Relaxed surfaces of HgTe (P42/mnm)

Miller indices refer to the conventional cell with roughly a = 8.0 Å, c = 4.6 Å. A slab's termination, or an adsorbate's site, needn't be the most stable one. Unless it was free, the lattice is the bulk crystal's, which may come from another functional.

A (110) slab (12 Hg and 12 Te atoms), relaxed in r2SCAN+rVV10 with the first 12 atoms held:
24
Lattice="4.6378 0 0 0 11.252 0 0 0 31.1379" pbc="T T F"
Te 2.319 2.048 12.756
Hg 0 3.6 12.756
Hg 0 7.652 12.756
Te 2.319 9.204 12.756
Hg 2.319 0 14.782
Te 0 5.626 14.804
Te 0 0 16.334
Hg 2.319 5.626 16.356
Hg 0 2.026 18.382
Te 2.319 3.578 18.382
Te 2.319 7.674 18.382
Hg 0 9.226 18.382
Te 2.319 3.358 7.035
Hg 0 2.007 7.901
Te 0 10.857 9.176
Hg 2.319 4.796 9.339
Hg 2.319 0.077 10.659
Te 0 5.612 10.655
Te 0 0.014 20.483
Hg 2.319 5.549 20.479
Hg 2.319 0.83 21.799
Te 0 6.021 21.962
Hg 0 3.619 23.237
Te 2.319 2.268 24.103

A (201) slab (16 Hg and 16 Te atoms), relaxed in r2SCAN+rVV10 with the first 12 atoms held:
32
Lattice="7.9563 0 0 0 12.2205 0 0 0 25.5165" pbc="T T F"
Hg 2.546 3.518 10.826
Te 5.426 3.508 10.838
Te 2.53 8.913 11.659
Hg 5.411 8.903 11.671
Hg 1.432 11.388 12.336
Te 6.508 11.378 12.348
Te 1.448 4.563 13.169
Hg 6.524 4.553 13.181
Hg 2.546 7.038 13.846
Te 5.426 7.028 13.857
Te 2.53 0.213 14.679
Hg 5.411 0.203 14.691
Te 1.745 9.48 7.163
Te 5.482 0.354 7.641
Hg 7.305 10.611 7.577
Hg 2.986 11.603 8.378
Te 2.268 5.165 8.511
Hg 4.797 5.92 9.164
Te 6.472 8.036 9.229
Hg 1.354 7.6 9.469
Te 1.493 0.988 10.116
Hg 6.472 0.984 10.194
Hg 1.484 2.737 15.323
Te 6.464 2.733 15.4
Hg 6.603 8.342 16.047
Te 1.484 7.905 16.288
Hg 3.16 10.021 16.352
Te 5.688 10.777 17.005
Hg 4.971 4.338 17.138
Te 2.474 3.366 17.876
Hg 0.652 5.33 17.939
Te 6.211 6.461 18.354
